Relaxed point defects in HgS (P63mc)

Each is one defect in a periodic cell, named by the atoms that it adds and removes. Nearby atoms may have rearranged, and its site needn't be the most stable one. Unless it was free, the lattice is the bulk crystal's, which may come from another functional.

One S vacancy (Hg24S23, charge +2), relaxed in r2SCAN+rVV10:
47
Lattice="8.3396 0 -6.8055 -4.1698 7.2223 -6.8055 4.1698 7.2223 6.8055" pbc="T T T"
Hg 4.235 4.822 -10.102
Hg 1.57 8.165 -10.024
S 4.134 4.823 -7.593
S 2.031 8.373 -7.6
S 6.259 8.399 -7.628
Hg 4.141 9.613 -6.989
Hg 6.228 5.966 -6.792
Hg 6.252 13.217 -6.77
Hg 2.025 5.943 -6.717
Hg 8.337 9.598 -6.719
S 4.17 9.667 -4.396
S 4.177 2.482 -4.32
S -2.088 6.002 -4.294
S 2.116 6.043 -4.193
S 6.216 6.059 -4.247
S 0.057 9.718 -4.243
S 8.319 9.658 -4.194
S 6.319 13.22 -4.234
Hg 0.035 4.818 -3.459
Hg 2.178 8.474 -3.427
Hg 6.179 8.499 -3.425
Hg 4.212 11.99 -3.421
Hg 4.188 4.829 -3.313
Hg 0.069 12.089 -3.273
Hg 8.375 5.428 -3.243
Hg -1.534 8.158 -3.236
S 2.113 1.181 -0.867
S 2.043 8.44 -0.872
S 6.197 8.407 -0.87
S 10.346 8.372 -0.886
S 4.16 12.015 -0.867
S -0.016 4.83 -0.844
S 4.178 4.806 -0.803
S 8.309 4.84 -0.827
S -0.03 12.005 -0.774
Hg -0.045 2.361 -0.604
Hg 2.091 6.036 -0.091
Hg 8.271 9.609 -0.102
Hg 2.077 13.204 -0.07
Hg 4.136 2.422 0.025
Hg 4.126 9.611 -0.014
Hg 6.22 6.044 0.062
S 2.174 5.986 2.492
S 6.293 6.022 2.594
S 4.169 9.633 2.553
Hg 2.068 8.407 3.292
Hg 6.282 8.444 3.317

One S vacancy (Hg24S23, charge -2), loosely relaxed in r2SCAN+rVV10:
47
Lattice="8.3396 0 -6.8055 -4.1698 7.2223 -6.8055 4.1698 7.2223 6.8055" pbc="T T T"
Hg 5.753 8.602 -10.765
S 6.19 8.449 -7.981
S 4.166 4.796 -7.705
S 2.171 8.429 -7.697
Hg 6.285 6.091 -6.955
Hg 0.076 9.608 -6.87
Hg 8.212 9.604 -6.917
Hg 4.229 2.392 -6.786
Hg -2.008 5.97 -6.773
Hg 2.116 6.045 -6.801
Hg 4.256 9.595 -6.714
Hg 8.462 2.013 -6.177
S 6.241 6.135 -4.363
S -0.106 9.639 -4.277
S 8.358 9.664 -4.305
S 4.27 2.445 -4.234
S -1.999 5.991 -4.209
S 1.971 6.031 -4.222
S 4.128 9.731 -4.17
S 6.327 13.622 -4.142
Hg 6.809 1.895 -3.478
Hg 4.167 4.92 -3.531
Hg 8.3 12.117 -3.513
Hg 4.31 12.214 -3.464
Hg 2.193 1.222 -3.446
Hg 8.016 4.328 -3.402
Hg 10.401 8.311 -3.41
Hg 1.979 8.474 -3.397
Hg 6.262 8.476 -3.396
Hg -0.03 4.664 -3.216
S 2.16 1.151 -0.906
S 4.116 4.838 -0.899
S 4.222 11.983 -0.874
S 8.411 4.827 -0.771
S 2.035 8.351 -0.81
S 6.299 8.388 -0.826
S 10.56 8.504 -0.814
S -0.003 12.07 -0.826
S -0.051 4.54 -0.668
Hg 6.249 5.908 -0.016
Hg 4.16 9.566 -0.034
Hg 1.963 5.908 0.084
Hg 10.421 6.092 0.106
S 4.177 9.53 2.545
S 6.227 6 2.566
S 1.849 5.874 2.662
Hg 4.086 4.836 3.37

One S vacancy (Hg24S23, charge -1, atomic moments summing to 0.7 μB), relaxed in r2SCAN+rVV10:
47
Lattice="8.3396 0 -6.8055 -4.1698 7.2223 -6.8055 4.1698 7.2223 6.8055" pbc="T T T"
Hg 5.731 8.654 -10.581
S 6.179 8.452 -7.906
S 2.167 8.456 -7.811
S 4.16 4.779 -7.701
Hg 6.271 6.062 -6.957
Hg 2.117 6.066 -6.866
Hg 0.097 9.618 -6.885
Hg 8.234 9.613 -6.89
Hg -2.037 5.971 -6.751
Hg 4.213 2.395 -6.719
Hg 4.203 9.56 -6.664
Hg 8.418 2.131 -6.182
S 1.987 6.026 -4.273
S 6.26 6.047 -4.35
S -0.166 9.634 -4.296
S 8.345 9.629 -4.292
S 4.353 2.387 -4.165
S -2.041 6.071 -4.189
S 6.318 13.535 -4.207
S 4.109 9.686 -4.149
Hg 6.912 1.764 -3.598
Hg 4.137 4.874 -3.52
Hg 8.305 12.079 -3.51
Hg 4.292 12.183 -3.455
Hg 2.175 1.246 -3.363
Hg 8.15 4.426 -3.448
Hg 10.415 8.346 -3.383
Hg 1.922 8.446 -3.402
Hg 6.256 8.42 -3.392
Hg -0.035 4.71 -3.258
S 4.125 4.839 -0.9
S 4.194 12.013 -0.868
S 2.088 1.205 -0.795
S 8.368 4.76 -0.835
S 2.036 8.372 -0.824
S 6.296 8.414 -0.822
S 10.532 8.489 -0.785
S -0.001 12.059 -0.847
S -0.038 4.57 -0.688
Hg 6.251 5.948 -0.041
Hg 10.394 6.045 0.032
Hg 4.156 9.585 -0.033
Hg 1.988 5.938 0.051
S 1.934 5.901 2.632
S 6.259 6.042 2.55
S 4.191 9.559 2.554
Hg 4.164 4.831 3.36

One Hg vacancy (Hg23S24, charge -2), relaxed in r2SCAN+rVV10:
47
Lattice="8.3396 0 -6.8055 -4.1698 7.2223 -6.8055 4.1698 7.2223 6.8055" pbc="T T T"
Hg 4.213 4.864 -10.22
Hg 6.143 8.5 -10.245
S 2.037 8.437 -7.665
S 4.158 4.791 -7.642
S 6.234 8.386 -7.646
Hg 6.375 5.913 -6.88
Hg -2.114 6.166 -6.868
Hg 2.071 6.003 -6.829
Hg 4.145 9.618 -6.819
S 8.365 2.426 -4.505
S 4.16 2.386 -4.261
S -2.027 6.04 -4.261
S 2.08 6.005 -4.251
S 6.287 6.022 -4.263
S 0 9.629 -4.268
S 6.27 13.274 -4.263
S 4.186 9.643 -4.237
S 8.398 9.647 -4.247
Hg 6.392 1.309 -3.472
Hg 8.38 4.687 -3.448
Hg 4.207 4.799 -3.417
Hg 2.08 8.422 -3.421
Hg 6.313 8.427 -3.43
Hg 4.195 12.077 -3.42
Hg 2.115 1.224 -3.217
Hg 0.001 4.815 -3.234
Hg 10.47 8.424 -3.223
S 6.243 8.439 -0.854
S 4.146 4.797 -0.837
S 8.352 4.824 -0.846
S 2.082 8.387 -0.846
S -0.02 12.033 -0.846
S 4.118 12.038 -0.847
S 1.793 1.34 -0.739
S -0.014 4.512 -0.749
S 10.658 8.575 -0.735
Hg 3.998 2.293 -0.085
Hg 1.927 5.918 -0.068
Hg 10.415 6.177 -0.082
Hg 8.446 9.513 -0.071
Hg 6.231 6.004 -0.019
Hg -0.01 9.615 -0.018
Hg 4.148 9.624 0.05
S 2.077 6.069 2.539
S 6.255 6.061 2.557
S 4.192 9.641 2.569
Hg 4.153 4.823 3.371

One interstitial S atom (Hg24S25, charge -2), loosely relaxed in r2SCAN+rVV10:
49
Lattice="8.3396 0 -6.8055 -4.1698 7.2223 -6.8055 4.1698 7.2223 6.8055" pbc="T T T"
S 4.165 7.24 -12.486
Hg 4.213 5.036 -10.27
Hg 2.288 8.369 -10.252
Hg 6.137 8.353 -10.222
S 4.126 4.943 -7.634
S 6.205 8.316 -7.607
S 2.231 8.45 -7.624
Hg 0.109 9.603 -6.926
Hg 8.299 2.237 -6.843
Hg -2.23 6.127 -6.82
Hg 2.007 6.058 -6.776
Hg 6.277 5.927 -6.705
Hg 4.26 9.707 -6.741
Hg 6.397 13.297 -6.733
S 4.374 2.435 -4.385
S -0.047 9.51 -4.36
S 8.305 9.797 -4.364
S 2.176 5.954 -4.201
S 6.36 6.107 -4.154
S 4.121 9.64 -4.175
S 8.402 2.697 -3.984
S -1.812 5.906 -3.992
S 6.026 13.131 -3.904
Hg 2.03 8.385 -3.452
Hg 4.307 4.775 -3.435
Hg 6.32 8.551 -3.442
Hg 0.19 4.667 -3.209
Hg 8.53 5.044 -3.22
Hg 3.939 11.997 -3.195
S 2.267 1.336 -1.096
S 10.194 8.5 -1.083
S 0.009 11.824 -1.079
S 4.31 4.842 -0.87
S 2.06 8.296 -0.881
S 6.147 8.518 -0.872
S 0.025 4.659 -0.655
S 8.482 4.93 -0.661
S 4.017 12.098 -0.641
Hg 8.268 9.746 -0.153
Hg -0.04 9.54 -0.123
Hg 2.166 5.872 -0.03
Hg 6.35 6.144 -0.022
Hg 4.01 9.637 -0.001
S 6.173 5.987 2.511
S 2.156 6.184 2.493
S 4.312 9.59 2.518
Hg 4.065 4.682 3.244
Hg 6.516 8.398 3.224
Hg 2.08 8.657 3.259

One interstitial S atom (Hg24S25, charge -1, atomic moments summing to 0.7 μB), loosely relaxed in r2SCAN+rVV10:
49
Lattice="8.3396 0 -6.8055 -4.1698 7.2223 -6.8055 4.1698 7.2223 6.8055" pbc="T T T"
S 4.198 7.327 -12.467
Hg 4.194 4.971 -10.258
Hg 2.202 8.367 -10.225
Hg 6.202 8.38 -10.242
S 4.123 4.929 -7.649
S 6.232 8.342 -7.644
S 2.2 8.45 -7.63
Hg -2.186 6.085 -6.756
Hg 2.016 6.052 -6.784
Hg 4.254 9.683 -6.77
Hg 6.265 5.947 -6.747
Hg 6.356 13.31 -6.698
S 4.335 2.444 -4.366
S -0.028 9.586 -4.316
S 8.334 9.749 -4.315
S 2.153 5.968 -4.218
S 6.326 6.113 -4.199
S 4.123 9.614 -4.209
S 8.371 2.625 -4.05
S -1.849 5.902 -4.035
S 6.04 13.124 -3.981
Hg 2.316 1.188 -3.522
Hg 4.283 4.794 -3.438
Hg 2.027 8.385 -3.443
Hg 6.305 8.544 -3.424
Hg 0.178 4.653 -3.283
Hg 8.451 5.016 -3.296
Hg 3.961 11.962 -3.242
S 2.267 1.301 -1.028
S 10.244 8.515 -1.018
S 0.006 11.876 -0.958
S 4.292 4.85 -0.877
S 2.059 8.324 -0.876
S 6.173 8.494 -0.863
S 0.032 4.715 -0.723
S 8.473 4.897 -0.742
S 4.043 12.085 -0.692
Hg -0.014 2.321 -0.074
Hg 4.275 2.42 -0.084
Hg -0.027 9.533 -0.058
Hg 8.266 9.74 -0.127
Hg 2.174 5.912 -0.019
Hg 6.358 6.098 -0.036
Hg 4.048 9.631 -0.017
S 6.205 6.01 2.51
S 2.144 6.127 2.516
S 4.296 9.564 2.515
Hg 4.132 4.76 3.334
Hg 2.108 8.575 3.303

One interstitial Hg atom (Hg25S24, charge +2), relaxed in r2SCAN+rVV10:
49
Lattice="8.3396 0 -6.8055 -4.1698 7.2223 -6.8055 4.1698 7.2223 6.8055" pbc="T T T"
Hg 5.183 7.786 -11.22
Hg 4.259 4.605 -9.945
S 1.838 8.378 -7.752
S 4.101 4.775 -7.485
S 6.177 8.485 -7.329
Hg 3.848 9.632 -7.149
Hg 7.94 2.632 -6.965
Hg 6.214 5.972 -6.869
Hg 1.997 6.06 -6.698
Hg 6.441 13.137 -6.682
Hg 8.443 9.944 -6.366
S -2.129 5.664 -4.512
S 0.147 9.557 -4.467
S 4.282 9.739 -4.489
S 3.917 2.448 -4.308
S 8.109 2.568 -4.324
S 6.407 5.859 -4.286
S 2.266 6.179 -4.201
S 6.514 13.309 -4.193
S 8.318 9.46 -4.015
Hg 6.043 8.215 -3.567
Hg 5.94 1.28 -3.529
Hg 0.205 5.01 -3.505
Hg 4.454 12.049 -3.453
Hg 4.308 4.795 -3.386
Hg 2.389 8.649 -3.361
Hg 8.634 5.016 -3.265
Hg -1.11 8.946 -2.566
S -0.105 11.867 -1.113
S 0.003 4.924 -0.952
S 6.076 8.348 -0.972
S 1.888 8.485 -0.889
S 4.27 11.93 -0.91
S 1.708 1.055 -0.809
S 4.199 4.748 -0.827
S 8.413 4.844 -0.794
S 10.27 8.312 -0.805
Hg 2.07 12.939 -0.459
Hg 3.769 2.298 -0.368
Hg 2.15 6.08 -0.144
Hg 8.127 9.492 -0.073
Hg 6.291 6.017 0.002
Hg 4.042 9.487 -0.001
S 2.267 6.036 2.437
S 4.071 9.785 2.526
S 6.483 6.088 2.555
Hg 4.419 4.781 2.954
Hg 6.013 8.454 3.438
Hg 2.223 8.358 3.482

S in place of one Hg atom (Hg23S25, charge +2), relaxed in r2SCAN+rVV10:
48
Lattice="8.3396 0 -6.8055 -4.1698 7.2223 -6.8055 4.1698 7.2223 6.8055" pbc="T T T"
Hg 4.215 4.828 -10.176
Hg 6.141 8.538 -10.216
S 2.036 8.39 -7.705
S 6.261 8.377 -7.653
S 4.182 4.865 -7.632
S 8.144 1.953 -7.091
Hg 2.049 6.011 -6.772
Hg 6.342 5.962 -6.778
Hg 4.161 9.509 -6.829
Hg 6.262 12.978 -6.679
Hg 3.935 2.616 -6.606
Hg 0.397 9.884 -6.594
S 8.374 2.572 -4.272
S 4.17 9.712 -4.261
S -2.075 6.109 -4.199
S 2.142 6.074 -4.243
S 6.252 6.059 -4.229
S 0.022 9.605 -4.169
S 8.378 9.672 -4.233
S 6.309 13.317 -4.201
S 4.154 2.361 -4.126
Hg 6.421 1.319 -3.481
Hg 6.254 8.486 -3.525
Hg 4.194 4.812 -3.436
Hg 4.24 12.105 -3.398
Hg 8.314 4.912 -3.309
Hg 0.056 5.029 -3.307
Hg 2.172 8.453 -3.343
S 1.471 1.074 -0.902
S 4.165 4.858 -0.859
S 10.6 8.323 -0.938
S 6.348 8.433 -0.914
S -0.037 11.928 -0.87
S 4.14 12.064 -0.851
S -0.009 4.725 -0.838
S 8.312 4.783 -0.778
S 2.116 8.34 -0.8
Hg 4.222 9.587 -0.156
Hg 2.011 5.886 0.035
Hg 6.249 6.07 -0.001
Hg 0.017 9.5 -0.005
Hg 2.004 12.911 0.168
S 4.174 9.848 2.449
S 2.098 6.021 2.591
S 6.277 6.031 2.567
Hg 6.09 8.443 3.149
Hg 2.207 8.461 3.051
Hg 4.199 4.828 3.373

S in place of one Hg atom (Hg23S25, charge +1, atomic moments summing to 0.7 μB), relaxed in r2SCAN+rVV10:
48
Lattice="8.3396 0 -6.8055 -4.1698 7.2223 -6.8055 4.1698 7.2223 6.8055" pbc="T T T"
Hg 4.245 4.819 -10.187
Hg 6.087 8.549 -10.203
S 1.997 8.391 -7.73
S 4.205 4.853 -7.626
S 6.23 8.38 -7.643
S 8.084 1.765 -7.119
Hg 2.072 6.01 -6.787
Hg 6.379 5.974 -6.761
Hg 4.114 9.505 -6.837
Hg 6.252 12.957 -6.662
Hg 4.031 2.574 -6.634
Hg 0.332 9.87 -6.597
S 8.421 2.68 -4.296
S 2.151 6.07 -4.254
S 4.162 9.72 -4.26
S 8.37 9.665 -4.252
S -2.061 6.121 -4.201
S 6.26 6.064 -4.208
S 0.016 9.589 -4.166
S 6.338 13.334 -4.181
S 4.189 2.328 -4.146
Hg 6.528 1.363 -3.511
Hg 4.207 4.781 -3.47
Hg 6.243 8.494 -3.514
Hg 4.233 12.135 -3.439
Hg 2.17 8.45 -3.33
Hg 8.341 4.947 -3.228
Hg 0.064 5.093 -3.212
S 1.479 0.99 -0.958
S 10.526 8.179 -1.036
S 4.128 4.841 -0.879
S 6.353 8.448 -0.903
S -0.034 11.914 -0.857
S 4.152 12.087 -0.88
S -0.004 4.695 -0.783
S 2.148 8.359 -0.789
S 8.267 4.785 -0.715
Hg 4.24 9.635 -0.126
Hg 1.973 5.908 0.048
Hg 6.178 6.08 -0.008
Hg 0.01 9.484 -0.023
Hg 2.019 12.962 0.142
S 4.185 9.902 2.464
S 2.11 6.039 2.596
S 6.25 6.041 2.556
Hg 2.232 8.49 3.045
Hg 6.092 8.476 3.177
Hg 4.191 4.824 3.39
